Relaxed structures from a DFT study of the gas-phase addition MoOCl4 + N2H4 → Mo(NH2NH)(OH)Cl4

They can include metastable forms and fragments. Learned potentials proposed many of the starting structures.

A free molecule (4 Cl, 4 H, 1 Mo, 2 N and 1 O atoms, singlet), relaxed in ωB97X-D3(BJ):
12
pbc="F F F"
Mo 0.185 0.067 -0.535
Cl -1.158 1.858 0.155
Cl 1.536 -1.751 -0.594
Cl 2.02 1.45 -0.104
Cl -1.681 -0.921 -1.585
N -0.741 -0.923 1.003
H -1.655 -0.51 1.17
N 0.241 -0.2 1.602
H 0.016 0.655 2.104
H 1.024 -0.743 1.948
O 0.448 0.655 -2.268
H -0.236 0.364 -2.895

The reactants' complex (4 Cl, 4 H, 1 Mo, 2 N and 1 O atoms, singlet), relaxed in ωB97X-D3(BJ):
12
pbc="F F F"
Mo -0.561 -0.043 -1.307
Cl -1.695 1.558 -0.111
Cl 0.83 -1.794 -1.826
Cl -2.097 -1.584 -0.572
Cl 1.264 1.349 -1.382
O -1.176 0.267 -2.794
N 0.342 -0.482 0.897
H -0.357 -1.002 1.421
H 1.119 -1.13 0.795
N 0.808 0.567 1.781
H 1.499 1.082 1.24
H 0.025 1.213 1.86
